Relaxed structures from a DFT study of these cases:
- an O vacancy near the interface of amorphous SiO2 on amorphous InGaZnO4
- an O vacancy with added N near the interface of amorphous SiO2 on amorphous InGaZnO4

They can include metastable forms and reference structures, such as a clean host or a free molecule. Learned potentials proposed many of the starting structures, and made any amorphous part.

A periodic cell (Ga20In20NO149Si35Zn20, charge +1), relaxed in r2SCAN:
245
Lattice="11 0 0 0 11 0 0 0 26.3236" pbc="T T T"
O 6.888 4.538 0.017
Si 9.33 10.085 0.104
O 4.744 10.281 0.102
O 7.636 9.971 0.175
O 6.728 1.891 0.428
O 9.777 0.553 0.456
O 1.559 7.476 0.521
Zn 8.842 2.144 0.62
O 4.647 3.756 0.584
Zn 0.464 5.791 0.576
Ga 6.289 0.152 0.731
O 2.166 2.509 0.733
O 2.077 10.421 0.812
In 5.423 5.802 0.935
O 9.562 6.026 1.01
O 6.664 7.473 1.17
O 10.014 9.04 1.173
In 8.655 7.579 1.921
Ga 0.923 8.749 1.881
Zn 3.015 3.89 1.966
In 1.88 1.017 2.19
O 9.054 3.242 2.19
O 1.075 4.748 2.196
O 6.066 10.804 2.5
O 4.315 5.426 2.684
Zn 4.617 9.403 2.668
O 2.708 8.478 2.823
Ga 10.694 3.639 2.864
O 10.961 7.508 3.095
O 0.726 10.272 3.143
O 6.015 2.873 3.181
O 3.506 10.955 3.305
O 0.466 2.053 3.353
O 3.152 2.566 3.439
Zn 7.867 2.505 3.477
Zn 3.673 7.017 3.725
O 8.177 8.57 3.694
Ga 5.566 4.541 3.794
O 7.027 5.663 3.926
Zn 0.818 5.936 3.868
Zn 7.402 10.307 3.874
In 5.027 1.231 3.992
Ga 2.251 9.86 4.133
O 8.56 0.848 4.25
O 5.135 8.254 4.236
O 10.363 4.567 4.5
In 10.645 0.63 4.661
In 9.977 8.207 4.806
O 2.419 6.173 4.929
Zn 6.83 7.438 4.864
Ga 2.545 2.246 5.154
O 6.154 10.921 5.281
O 1.755 0.591 5.385
In 8.409 4.982 5.388
O 4.774 4.622 5.458
O 7.3 3.193 5.598
O 2.657 9.044 5.697
O 10.605 9.866 5.795
O 4.248 1.93 5.902
O 8.607 6.997 5.889
Zn 5.013 9.344 5.942
O 0.202 7.027 6.133
O 10.128 1.887 6.322
O 1.863 3.589 6.287
Zn 10.864 3.683 6.295
Ga 3.155 5.005 6.268
In 7.923 1.264 6.353
Ga 1.913 7.552 6.482
Ga 5.64 3.535 6.728
O 6.199 7.952 6.903
In 1.96 10.525 7.229
O 9.467 4.803 7.311
O 3.027 6.414 7.428
Ga 10.002 6.664 7.519
O 8.157 10.519 7.464
Ga 4.481 0.997 7.619
O 6.117 1.848 7.596
O 4.234 10.173 7.555
O 6.593 4.937 7.672
Zn 10.023 9.868 7.655
Ga 7.509 8.835 7.835
O 4.003 3.925 7.91
O 2.727 1.291 8.19
O 1.599 8.653 8.174
Zn 5.676 6.627 8.344
O 9.205 8.156 8.312
Zn 10.361 1.707 8.357
O 8.475 2.227 8.424
Ga 2.389 3.061 8.439
O 0.304 0.026 8.499
Ga 7.967 4.032 8.579
O 0.567 3.285 8.808
O 0.348 6.223 8.852
Ga 6.793 1.482 9.372
In 2.327 6.985 9.362
O 4.381 7.642 9.484
O 6.805 9.071 9.545
O 5.005 0.742 9.677
Ga 10.768 4.717 9.666
In 4.734 9.644 9.685
Zn 4.844 4.112 9.812
O 6.62 3.304 9.916
Zn 0.972 9.63 9.933
O 8.945 4.828 9.95
O 3.1 3.065 10.262
O 6.301 6.109 10.457
O 3.494 5.583 10.563
O 2.837 10.165 10.75
O 7.629 0.67 10.796
In 8.327 9.649 10.794
O 10.332 10.174 10.873
In 3.171 1.163 10.981
O 1.479 8.003 11.073
Ga 7.937 5.78 11.226
O 9.751 2.313 11.284
Ga 4.793 6.751 11.309
O 0.458 4.97 11.432
Zn 2.409 4.342 11.539
O 9.056 7.182 11.637
Ga 10.593 0.741 11.789
In 7.748 2.618 11.777
O 1.21 1.673 12.041
O 4.76 8.501 12.047
In 0.144 6.957 12.247
O 5.715 2.473 12.329
Zn 10.867 3.411 12.368
O 7.634 4.567 12.574
In 2.721 8.928 12.731
O 7.593 9.475 12.74
O 3.599 1.109 13.069
O 4.543 5.726 13.083
O 9.965 0.053 13.432
O 2.125 6.828 13.407
Si 5.121 1.523 13.53
O 2.453 4.152 13.455
Zn 8.546 7.918 13.46
Ga 5.777 9.192 13.513
O 10.458 8.392 13.6
O 5.948 0.118 13.661
Zn 7.932 0.181 13.688
O 1.402 10.174 13.746
In 5.967 4.224 13.874
Si 3.098 5.613 13.915
O 8.254 2.079 13.973
In 1.934 2.05 14.053
Si 10.875 9.859 14.135
O 10.838 2.918 14.186
O 9.213 6.107 14.31
O 6.73 7.775 14.362
O 4.106 9.18 14.521
O 5.113 2.534 14.766
Si 9.466 2.514 14.976
O 6.342 5.353 15.488
O 3.394 5.607 15.505
Si 6.958 6.793 15.648
Si 9.605 5.308 15.692
O 10.383 9.911 15.688
O 8.973 3.854 15.783
N 8.721 6.753 15.805
O 2.095 2.117 16.021
O 9.836 1.43 16.108
Si 4.052 9.705 16.077
O 0.126 5.395 16.156
O 5.415 10.547 16.287
O 2.764 10.611 16.41
O 7.93 10.733 16.476
Si 9.544 10.926 16.626
Si 3.64 5.065 17.022
O 6.517 7.501 17.018
Si 2.491 1.05 17.142
O 4.532 3.745 17.056
O 4.098 8.505 17.149
Si 6.545 0.142 17.257
O 6.362 1.745 17.4
O 2.176 4.788 17.682
Si 0.683 5.375 17.684
Si 5.03 2.512 17.949
Si 5.158 7.542 17.901
O 3.821 1.437 17.996
O 4.417 6.121 17.973
O 1.3 0.928 18.222
O 0.669 6.904 18.227
O 9.977 10.714 18.154
O 10.623 4.495 18.54
O 6.471 10.504 18.744
Si 10.948 0.671 19.039
O 10.085 2.019 19.291
O 5.681 8.073 19.346
O 5.399 3.064 19.433
O 2.637 8.059 19.613
Si 1.195 7.324 19.694
Si 10.356 3.515 19.807
Si 5.85 9.597 19.925
O 3.137 3.939 20.437
O 0.181 8.339 20.443
O 4.325 9.962 20.361
O 0.3 10.978 20.44
O 1.36 5.962 20.538
O 0.673 3.452 20.726
Si 4.721 3.814 20.679
O 9.122 4.064 20.72
O 5.253 5.337 20.87
Si 3.338 8.794 20.886
Si 1.8 4.521 21.102
Si 0.603 9.661 21.307
O 6.715 9.75 21.27
O 2.164 9.517 21.722
O 4.062 7.638 21.775
O 4.976 2.984 22.04
Si 5.026 6.378 22.087
Si 8.829 3.928 22.308
O 6.495 6.928 22.423
O 7.55 2.989 22.562
O 1.953 4.704 22.692
O 10.807 9.767 22.683
Si 6.742 10.336 22.8
O 6.062 0.801 22.904
O 8.901 8.005 22.872
Si 6.112 2.4 23.022
O 10.17 3.392 23.027
O 8.543 5.373 23.049
O 8.323 10.575 23.114
Si 7.855 6.847 23.245
O 4.402 5.538 23.354
Si 9.431 9.448 23.417
Si 2.945 5.039 23.907
O 6.073 9.333 23.854
O 5.776 2.87 24.54
Si 10.579 3.415 24.598
O 2.381 6.323 24.737
O 0.748 2.326 24.837
O 2.984 3.674 24.794
O 7.573 6.894 24.852
O 9.722 9.428 24.998
O 3.004 0.906 25.146
O 2.844 9.07 25.085
O 10.916 4.909 25.186
O 9.142 3.153 25.348
Si 2.258 2.353 25.438
In 8.716 5.249 25.656
Si 2.764 7.559 25.715
In 6.197 8.438 25.656
Si 3.15 10.456 25.912
Si 5.951 3.206 26.11
O 4.318 7.273 26.204

A periodic cell (Ga20In20NO149Si35Zn20, charge +1), relaxed in r2SCAN:
245
Lattice="11 0 0 0 11 0 0 0 26.3236" pbc="T T T"
Si 9.324 10.093 0.112
O 4.748 10.29 0.092
O 7.63 9.97 0.183
O 6.724 1.896 0.417
O 9.763 0.559 0.482
O 1.558 7.475 0.521
Zn 8.842 2.161 0.619
O 4.647 3.753 0.582
Zn 0.452 5.789 0.586
Ga 6.288 0.158 0.736
O 2.166 2.507 0.741
O 2.092 10.419 0.826
In 5.41 5.802 0.922
O 9.546 6.031 0.999
O 6.631 7.487 1.168
O 10.011 9.04 1.173
In 8.628 7.584 1.89
Ga 0.935 8.738 1.885
Zn 3.021 3.88 1.976
In 1.907 1.009 2.205
O 9.065 3.244 2.2
O 1.079 4.74 2.2
O 6.076 10.793 2.506
O 4.327 5.414 2.689
Zn 4.643 9.38 2.694
O 2.745 8.461 2.829
Ga 10.71 3.623 2.874
O 10.994 7.492 3.088
O 6.026 2.852 3.185
O 0.75 10.25 3.156
O 3.529 10.938 3.337
O 0.479 2.033 3.354
O 3.167 2.547 3.455
Zn 7.881 2.494 3.483
Zn 3.695 7 3.748
O 8.177 8.546 3.683
Ga 5.577 4.523 3.794
O 7.039 5.639 3.937
Zn 0.836 5.92 3.882
Zn 7.434 10.295 3.86
In 5.054 1.213 4.015
Ga 2.273 9.832 4.144
O 8.576 0.838 4.246
O 5.159 8.236 4.278
O 10.389 4.541 4.518
In 10.662 0.616 4.663
In 9.983 8.183 4.781
O 2.439 6.149 4.943
Zn 6.857 7.413 4.884
Ga 2.575 2.217 5.176
O 6.206 10.904 5.296
O 1.76 0.574 5.419
In 8.426 4.943 5.39
O 4.791 4.587 5.461
O 7.315 3.158 5.604
O 2.656 9.022 5.714
O 10.517 9.862 5.779
O 4.274 1.886 5.934
O 8.624 6.962 5.879
Zn 5.07 9.326 5.975
O 0.211 7.026 6.113
O 10.12 1.871 6.325
O 1.894 3.562 6.3
Zn 10.893 3.668 6.325
Ga 3.183 4.988 6.287
In 7.925 1.223 6.356
Ga 1.921 7.524 6.498
Ga 5.664 3.512 6.743
O 6.242 7.955 6.964
O 9.471 4.774 7.315
In 2.034 10.499 7.255
O 3.048 6.403 7.444
Ga 10.002 6.647 7.497
O 6.167 1.837 7.63
O 4.274 10.149 7.574
O 8.144 10.548 7.586
Ga 4.543 0.969 7.673
O 6.606 4.913 7.686
Zn 10.027 9.854 7.651
O 4.034 3.918 7.912
Ga 7.526 8.838 7.935
O 1.596 8.638 8.189
O 2.784 1.262 8.258
Zn 10.391 1.677 8.329
Zn 5.647 6.598 8.339
O 9.232 8.143 8.315
Ga 2.425 3.049 8.445
O 0.339 0.008 8.465
O 8.529 2.222 8.49
Ga 7.981 4.028 8.614
O 0.587 3.256 8.762
O 0.363 6.177 8.777
Ga 6.891 1.424 9.413
In 2.29 6.965 9.388
O 4.368 7.62 9.49
Ga 10.77 4.687 9.633
O 5.093 0.686 9.702
O 6.86 9.041 9.662
In 4.779 9.598 9.742
Zn 4.884 4.115 9.84
O 6.661 3.263 9.939
O 8.939 4.924 9.948
Zn 0.935 9.637 9.938
O 3.171 3.054 10.25
O 6.236 6.03 10.447
O 3.439 5.582 10.584
O 2.843 10.113 10.722
O 10.331 10.312 10.828
O 7.722 0.662 10.91
In 3.15 1.125 10.914
In 8.41 9.531 10.94
O 1.363 8.019 11.074
Ga 7.897 5.85 11.232
O 0.516 4.976 11.312
Ga 4.753 6.726 11.319
O 9.78 2.534 11.398
Zn 2.357 4.269 11.512
O 8.902 7.324 11.707
Ga 10.581 0.9 11.767
In 7.744 2.684 11.802
O 1.275 1.609 11.923
O 4.75 8.508 12.027
O 5.711 2.511 12.342
In 0.122 6.916 12.324
Zn 10.594 3.833 12.595
O 7.609 4.648 12.608
In 2.674 8.947 12.7
O 7.621 9.444 12.917
O 3.602 1.085 13.014
O 4.543 5.707 13.072
O 9.911 0.09 13.354
O 2.417 4.17 13.443
O 2.168 6.876 13.369
Si 5.096 1.522 13.502
Ga 5.714 9.201 13.514
O 5.939 0.119 13.603
O 10.263 5.48 13.62
O 10.395 8.443 13.608
Zn 7.911 0.236 13.664
Zn 8.489 7.903 13.702
O 1.354 10.199 13.73
In 5.938 4.218 13.889
Si 3.084 5.623 13.885
In 1.898 2.02 13.952
O 8.192 2.11 13.993
O 10.835 2.684 14.111
Si 10.816 9.927 14.104
O 6.542 7.662 14.293
O 4.058 9.217 14.503
O 5.081 2.51 14.756
Si 9.445 2.558 14.959
Si 9.752 5.469 15.169
N 8.659 6.774 15.319
O 9.071 4.038 15.503
O 3.381 5.647 15.474
O 6.309 5.282 15.551
Si 6.956 6.72 15.601
O 10.32 10.042 15.653
O 2.097 2.067 15.929
O 0.026 5.664 16.132
Si 4.015 9.715 16.072
O 9.7 1.553 16.191
O 5.362 10.589 16.253
O 2.708 10.569 16.446
O 7.87 10.77 16.464
Si 9.474 0.012 16.635
O 4.395 3.751 17.042
Si 3.563 5.113 17.001
O 6.542 7.475 16.96
Si 2.441 1.048 17.104
O 4.128 8.496 17.112
Si 6.483 0.187 17.237
O 6.288 1.788 17.373
O 2.072 4.918 17.623
Si 0.559 5.488 17.642
Si 4.946 2.537 17.929
O 4.411 6.127 17.947
Si 5.186 7.53 17.863
O 3.76 1.435 17.98
O 1.227 0.985 18.164
O 9.92 10.757 18.153
O 0.55 6.977 18.283
O 10.569 4.524 18.49
O 6.42 10.543 18.721
Si 10.905 0.715 19.026
O 10.04 2.056 19.296
O 5.708 8.084 19.299
O 5.338 3.093 19.404
O 2.581 8.075 19.617
Si 1.127 7.364 19.73
Si 10.325 3.564 19.772
Si 5.832 9.607 19.896
O 4.304 9.954 20.324
O 0.305 0.021 20.416
O 3.113 4.019 20.423
O 0.138 8.391 20.493
O 1.297 6.009 20.584
O 0.65 3.489 20.683
Si 4.694 3.853 20.662
O 9.109 4.117 20.714
O 5.263 5.362 20.861
Si 3.309 8.809 20.875
Si 1.762 4.559 21.097
O 6.692 9.764 21.247
Si 0.591 9.721 21.316
O 2.154 9.557 21.722
O 4.05 7.655 21.755
O 4.953 3.012 22.018
Si 5.015 6.398 22.078
Si 8.818 3.96 22.299
O 6.481 6.951 22.435
O 7.53 3.029 22.547
O 1.924 4.69 22.693
O 10.791 9.851 22.691
Si 6.719 10.357 22.777
O 6.045 0.827 22.861
O 8.898 8.038 22.869
Si 6.092 2.425 22.996
O 10.155 3.411 23.02
O 8.539 5.402 23.058
O 8.296 10.599 23.102
Si 7.851 6.88 23.243
O 4.375 5.55 23.334
Si 9.418 9.489 23.412
O 6.051 9.363 23.842
Si 2.923 5.046 23.897
O 5.761 2.873 24.524
Si 10.572 3.424 24.591
O 2.36 6.336 24.72
O 0.74 2.337 24.838
O 2.972 3.689 24.801
O 7.572 6.929 24.853
O 9.71 9.461 24.994
O 2.835 9.079 25.085
O 2.995 0.913 25.15
O 10.908 4.916 25.185
O 9.136 3.158 25.342
Si 2.25 2.362 25.443
In 8.71 5.261 25.632
In 6.176 8.456 25.642
Si 2.754 7.562 25.705
Si 3.15 10.463 25.912
Si 5.946 3.209 26.094
O 4.308 7.269 26.183
O 6.879 4.547 26.315

A periodic cell (Ga20In20NO149Si35Zn20, charge +2, net moment 1 μB), relaxed in r2SCAN:
245
Lattice="11 0 0 0 11 0 0 0 26.3236" pbc="T T T"
O 6.88 4.541 0.006
Si 9.334 10.097 0.1
O 7.639 9.962 0.164
O 4.718 10.268 0.167
O 6.718 1.886 0.408
O 9.758 0.552 0.541
O 1.562 7.453 0.531
Zn 8.833 2.156 0.606
O 4.647 3.744 0.597
Zn 0.45 5.778 0.583
Ga 6.292 0.145 0.73
O 2.148 2.481 0.753
O 2.053 10.382 0.833
In 5.414 5.798 0.928
O 9.543 6.012 1.016
O 10.019 9.024 1.146
O 6.622 7.496 1.179
In 8.625 7.588 1.873
Ga 0.944 8.745 1.862
Zn 3.033 3.861 1.96
In 1.897 0.987 2.21
O 9.091 3.216 2.205
O 1.09 4.723 2.199
O 6.093 10.802 2.511
Zn 4.645 9.382 2.65
O 4.333 5.409 2.695
O 2.756 8.453 2.827
Ga 10.732 3.603 2.882
O 0.012 7.494 3.083
O 6.052 2.847 3.203
O 0.753 10.245 3.168
O 3.527 10.928 3.335
O 0.513 2.031 3.409
O 3.195 2.543 3.455
Zn 7.896 2.459 3.462
Zn 3.714 6.998 3.74
O 8.191 8.553 3.679
Ga 5.583 4.518 3.791
Zn 0.855 5.915 3.849
O 7.047 5.635 3.925
Zn 7.434 10.292 3.867
In 5.05 1.21 3.999
Ga 2.282 9.807 4.14
O 8.588 0.828 4.269
O 5.174 8.245 4.265
O 10.405 4.525 4.525
In 10.674 0.595 4.685
In 9.994 8.167 4.773
O 2.443 6.153 4.941
Zn 6.865 7.412 4.868
Ga 2.577 2.215 5.162
O 6.206 10.915 5.304
O 1.776 0.571 5.442
In 8.444 4.934 5.352
O 4.806 4.599 5.463
O 7.314 3.161 5.649
O 2.683 9.007 5.72
O 10.604 9.823 5.779
O 4.285 1.892 5.937
O 8.62 6.955 5.866
Zn 5.066 9.319 5.969
O 0.202 7.007 6.123
O 1.896 3.554 6.299
Zn 10.892 3.66 6.34
Ga 3.192 4.985 6.282
In 7.889 1.215 6.367
O 10.105 1.855 6.354
Ga 1.919 7.5 6.465
Ga 5.666 3.51 6.742
O 6.248 7.952 6.95
O 9.437 4.759 7.302
In 2.067 10.481 7.252
O 3.038 6.401 7.44
Ga 10.005 6.618 7.512
O 8.217 10.514 7.499
Zn 10.071 9.8 7.63
O 4.296 10.16 7.585
Ga 4.551 0.979 7.656
O 6.165 1.844 7.693
O 6.564 4.89 7.758
O 4.015 3.907 7.884
Ga 7.539 8.85 7.894
O 1.572 8.644 8.196
O 2.796 1.249 8.288
Zn 10.353 1.662 8.335
O 9.228 8.12 8.322
Ga 2.401 3.046 8.408
Zn 5.681 6.635 8.362
O 0.342 0.015 8.457
O 8.505 2.207 8.563
Ga 7.992 4.027 8.602
O 0.562 3.233 8.725
O 0.365 6.138 8.778
In 2.294 6.94 9.378
Ga 6.865 1.453 9.525
O 4.354 7.66 9.475
O 6.868 9.136 9.606
Ga 10.797 4.647 9.674
O 5.097 0.7 9.78
Zn 4.867 4.141 9.762
In 4.783 9.62 9.778
O 8.955 4.904 9.944
Zn 0.934 9.597 9.919
O 6.631 3.288 10.029
O 3.146 3.072 10.216
O 6.309 6.187 10.41
O 3.538 5.578 10.54
O 2.812 10.114 10.717
O 10.298 10.308 10.701
In 3.094 1.132 10.817
In 8.418 9.441 10.919
O 7.747 0.734 11.056
O 1.389 8.018 11.06
Ga 7.954 5.925 11.166
O 0.625 4.981 11.286
Ga 4.784 6.793 11.282
O 9.879 2.618 11.357
Zn 2.486 4.288 11.546
Ga 10.518 0.907 11.638
O 9.015 7.35 11.632
In 7.872 2.834 11.815
O 1.247 1.5 11.867
O 4.746 8.557 12.027
In 0.195 6.87 12.33
O 5.755 2.643 12.49
O 7.624 4.783 12.581
Zn 10.907 3.765 12.652
In 2.675 8.998 12.714
O 7.557 9.355 12.846
O 3.615 1.115 12.926
O 4.549 5.813 13.049
O 9.893 0.043 13.217
Zn 7.887 0.257 13.318
O 2.409 4.278 13.438
O 2.189 6.975 13.402
Si 5.076 1.494 13.472
O 5.933 0.142 13.595
O 10.359 5.428 13.608
Zn 8.567 7.87 13.612
O 10.499 8.434 13.579
Ga 5.701 9.208 13.559
In 5.965 4.426 13.821
O 1.331 10.317 13.805
In 1.759 1.522 13.946
O 8.227 2.107 13.887
Si 3.088 5.694 13.888
O 10.889 2.553 14.145
Si 10.767 9.935 14.07
O 3.974 9.345 14.487
O 6.367 7.834 14.572
O 5.133 2.612 14.666
Si 9.445 2.507 14.91
Si 9.799 5.424 15.128
N 8.603 6.69 15.196
O 9.111 4.002 15.44
O 6.426 5.309 15.541
O 3.459 5.697 15.466
O 10.194 10.039 15.584
Si 6.921 6.816 15.689
O 2.401 1.921 15.788
Si 4.004 9.698 16.096
O 9.591 1.522 16.168
O 10.991 5.719 16.15
O 5.298 10.657 16.264
O 2.69 10.465 16.633
O 7.812 10.701 16.6
Si 9.402 10.988 16.639
O 4.416 3.745 16.981
Si 3.571 5.115 16.986
O 4.249 8.421 17.034
Si 2.497 1.024 17.114
O 6.655 7.335 17.182
Si 6.422 0.19 17.289
O 6.271 1.803 17.382
O 2.066 4.89 17.554
Si 0.561 5.482 17.642
Si 4.945 2.569 17.949
Si 5.213 7.485 17.933
O 1.181 1.156 18.032
O 3.757 1.47 18.043
O 4.395 6.096 17.986
O 9.982 10.746 18.113
O 0.58 6.959 18.3
O 10.584 4.502 18.483
O 6.283 10.572 18.775
Si 10.94 0.744 18.965
O 10.029 2.039 19.309
O 5.336 3.178 19.396
O 5.623 8.099 19.376
O 2.566 8.054 19.684
Si 10.328 3.551 19.773
Si 1.1 7.36 19.765
Si 5.747 9.624 19.963
O 0.457 0.023 20.303
O 3.107 4.095 20.41
O 4.232 9.964 20.431
O 0.094 8.409 20.473
O 1.224 6.015 20.643
O 0.657 3.475 20.683
Si 4.684 3.91 20.667
O 9.113 4.116 20.709
O 5.272 5.405 20.897
Si 3.259 8.79 20.962
Si 1.743 4.566 21.113
Si 0.562 9.747 21.278
O 6.644 9.778 21.292
O 4.014 7.649 21.844
O 2.079 9.502 21.803
O 4.93 3.043 22.009
Si 5.008 6.41 22.135
Si 8.807 3.969 22.291
O 7.509 3.05 22.544
O 6.465 6.984 22.501
O 10.67 9.988 22.578
O 1.93 4.657 22.709
Si 6.641 10.379 22.818
O 5.985 0.857 22.865
O 8.891 8.073 22.883
Si 6.066 2.453 22.989
O 10.14 3.41 23.019
O 8.542 5.418 23.047
O 8.206 10.616 23.188
Si 7.864 6.896 23.257
O 4.382 5.527 23.375
Si 9.382 9.544 23.4
Si 2.924 5.016 23.915
O 5.942 9.407 23.886
O 5.748 2.898 24.523
Si 10.562 3.411 24.585
O 2.351 6.304 24.738
O 0.725 2.319 24.843
O 2.964 3.659 24.822
O 7.605 6.942 24.874
O 9.762 9.528 24.969
O 2.833 9.054 25.098
O 2.979 0.883 25.174
O 10.896 4.901 25.191
O 9.124 3.147 25.337
Si 2.234 2.335 25.451
In 8.71 5.252 25.638
In 6.169 8.44 25.638
Si 2.754 7.535 25.709
Si 3.133 10.433 25.931
Si 5.94 3.206 26.094
O 4.31 7.249 26.184

A periodic cell (Ga20In20NO149Si35Zn20, charge +3), relaxed in r2SCAN:
245
Lattice="11 0 0 0 11 0 0 0 26.3236" pbc="T T T"
Si 9.314 10.092 0.111
O 4.73 10.262 0.144
O 7.627 9.965 0.175
O 6.731 1.889 0.427
O 1.562 7.462 0.526
O 9.741 0.553 0.551
Zn 8.83 2.165 0.643
O 4.66 3.748 0.592
Zn 0.455 5.786 0.582
Ga 6.285 0.151 0.731
O 2.18 2.494 0.749
O 2.063 10.387 0.83
In 5.414 5.796 0.908
O 9.54 6.013 0.999
O 6.612 7.496 1.179
O 10.005 9.034 1.166
In 8.609 7.578 1.87
Ga 0.952 8.748 1.861
Zn 3.036 3.868 1.968
In 1.905 0.999 2.201
O 9.061 3.229 2.233
O 1.082 4.73 2.197
O 6.085 10.795 2.511
Zn 4.645 9.38 2.644
O 4.333 5.416 2.688
O 2.779 8.458 2.828
Ga 10.721 3.62 2.884
O 0.022 7.496 3.078
O 6.031 2.858 3.194
O 0.758 10.237 3.167
O 0.468 2.017 3.347
O 3.533 10.935 3.326
O 3.166 2.545 3.463
Zn 7.876 2.497 3.527
Zn 3.714 6.995 3.741
O 8.188 8.556 3.675
Ga 5.58 4.532 3.792
O 7.043 5.649 3.948
Zn 0.857 5.919 3.857
Zn 7.435 10.295 3.857
In 5.049 1.214 4.001
Ga 2.29 9.821 4.138
O 8.575 0.832 4.273
O 5.185 8.236 4.281
O 10.404 4.537 4.526
In 10.678 0.608 4.669
In 10.005 8.188 4.76
O 2.445 6.161 4.946
Zn 6.877 7.425 4.893
Ga 2.59 2.218 5.188
O 6.208 10.895 5.29
O 1.77 0.575 5.428
In 8.441 4.948 5.388
O 4.799 4.59 5.463
O 7.335 3.154 5.6
O 2.683 9.021 5.716
O 10.531 9.858 5.783
O 4.292 1.884 5.938
O 8.62 6.979 5.851
Zn 5.059 9.32 5.972
O 0.206 7.035 6.118
O 10.133 1.866 6.344
O 1.906 3.562 6.312
Zn 10.905 3.677 6.336
Ga 3.194 4.991 6.292
In 7.933 1.226 6.378
Ga 1.929 7.515 6.475
Ga 5.67 3.511 6.741
O 6.26 7.955 6.955
O 9.477 4.791 7.31
In 2.05 10.497 7.257
O 3.053 6.411 7.442
Ga 10.027 6.648 7.52
O 6.181 1.84 7.636
Zn 10.036 9.845 7.646
O 4.3 10.149 7.569
O 8.158 10.55 7.596
Ga 4.555 0.973 7.679
O 6.614 4.911 7.688
O 4.045 3.919 7.913
Ga 7.535 8.844 7.946
O 1.59 8.65 8.194
O 2.791 1.258 8.264
Zn 10.396 1.679 8.342
Zn 5.659 6.593 8.344
O 9.24 8.14 8.311
Ga 2.431 3.052 8.441
O 0.338 0.008 8.478
O 8.544 2.237 8.497
Ga 7.987 4.04 8.623
O 0.589 3.253 8.765
O 0.381 6.17 8.787
Ga 6.89 1.426 9.422
In 2.302 6.971 9.383
O 4.381 7.623 9.482
Ga 10.779 4.684 9.647
O 5.096 0.686 9.703
O 6.871 9.041 9.672
Zn 4.892 4.12 9.837
In 4.791 9.597 9.764
O 8.948 4.935 9.949
Zn 0.925 9.626 9.936
O 6.67 3.257 9.956
O 3.177 3.059 10.248
O 6.238 6.02 10.445
O 3.441 5.591 10.581
O 2.841 10.108 10.712
O 10.335 10.319 10.827
O 7.724 0.665 10.912
In 3.133 1.122 10.892
In 8.407 9.536 10.97
O 1.359 8.027 11.069
Ga 7.901 5.855 11.234
O 0.516 4.979 11.327
Ga 4.759 6.726 11.321
O 9.796 2.54 11.41
Zn 2.362 4.276 11.508
O 8.895 7.336 11.717
Ga 10.586 0.9 11.786
In 7.766 2.674 11.824
O 1.278 1.611 11.921
O 4.761 8.514 12.023
In 0.126 6.921 12.333
O 5.729 2.522 12.373
Zn 10.601 3.842 12.612
O 7.619 4.647 12.606
In 2.683 8.953 12.704
O 3.604 1.069 12.992
O 7.629 9.454 12.955
O 4.545 5.713 13.067
O 9.908 0.084 13.361
O 2.42 4.173 13.438
O 2.171 6.879 13.361
Si 5.087 1.503 13.497
Ga 5.719 9.194 13.524
O 5.944 0.118 13.613
O 10.257 5.487 13.632
O 10.393 8.441 13.62
Zn 8.492 7.907 13.717
O 1.354 10.198 13.724
Zn 7.915 0.226 13.773
In 1.908 2.029 13.939
In 5.94 4.237 13.874
Si 3.086 5.626 13.886
O 8.2 2.114 14.012
O 10.844 2.689 14.12
Si 10.82 9.926 14.116
O 6.559 7.636 14.282
O 4.068 9.205 14.507
O 5.045 2.526 14.731
Si 9.455 2.564 14.978
Si 9.767 5.47 15.187
N 8.666 6.78 15.333
O 9.083 4.044 15.52
O 3.397 5.643 15.47
O 6.332 5.261 15.55
Si 6.954 6.709 15.611
O 10.33 10.044 15.663
O 2.159 2.07 15.914
O 0.031 5.689 16.147
Si 4.022 9.708 16.081
O 9.721 1.554 16.198
O 5.37 10.582 16.25
O 2.716 10.569 16.444
O 7.876 10.785 16.429
Si 9.483 0.015 16.644
O 4.413 3.745 17.033
Si 3.567 5.103 17.001
O 6.529 7.473 16.953
Si 2.454 1.045 17.11
O 4.128 8.491 17.121
Si 6.492 0.183 17.236
O 6.287 1.782 17.369
O 2.074 4.897 17.607
Si 0.571 5.494 17.66
Si 4.956 2.539 17.942
O 4.411 6.117 17.949
Si 5.18 7.523 17.88
O 3.762 1.441 17.991
O 1.204 1.006 18.122
O 9.908 10.764 18.165
O 0.587 6.981 18.295
O 10.571 4.536 18.499
O 6.446 10.527 18.711
Si 10.902 0.729 19.025
O 10.039 2.069 19.299
O 5.72 8.078 19.303
O 5.348 3.104 19.409
O 2.61 8.07 19.639
Si 1.15 7.369 19.749
Si 10.326 3.575 19.783
Si 5.851 9.603 19.897
O 4.325 9.959 20.323
O 0.346 0.038 20.4
O 3.117 4.027 20.412
O 0.161 8.406 20.494
O 1.304 6.014 20.607
O 0.653 3.492 20.69
Si 4.696 3.865 20.666
O 9.115 4.131 20.731
O 5.263 5.374 20.868
Si 3.33 8.819 20.892
Si 1.77 4.558 21.102
O 6.71 9.758 21.249
Si 0.614 9.739 21.312
O 2.173 9.573 21.731
O 4.074 7.674 21.782
O 4.949 3.026 22.024
Si 5.028 6.406 22.091
Si 8.82 3.964 22.311
O 6.5 6.947 22.449
O 7.527 3.046 22.563
O 1.941 4.665 22.701
O 10.794 9.884 22.675
O 6.045 0.833 22.843
Si 6.719 10.364 22.773
O 8.919 8.047 22.89
Si 6.089 2.428 22.991
O 10.15 3.393 23.036
O 8.559 5.402 23.101
O 8.293 10.607 23.115
O 4.388 5.556 23.35
Si 7.869 6.89 23.255
Si 9.432 9.51 23.406
O 6.04 9.383 23.847
Si 2.941 5.028 23.899
O 5.76 2.856 24.53
Si 10.588 3.4 24.595
O 2.354 6.304 24.735
O 0.757 2.321 24.848
O 2.991 3.671 24.81
O 7.584 6.945 24.869
O 9.738 9.512 24.991
O 2.835 9.059 25.089
O 3.003 0.89 25.172
O 10.905 4.902 25.189
Si 2.269 2.347 25.447
O 9.165 3.138 25.379
In 8.712 5.256 25.605
In 6.164 8.448 25.628
Si 2.755 7.541 25.7
Si 3.14 10.437 25.922
Si 5.953 3.2 26.091
O 4.311 7.256 26.176
O 6.892 4.537 26.313
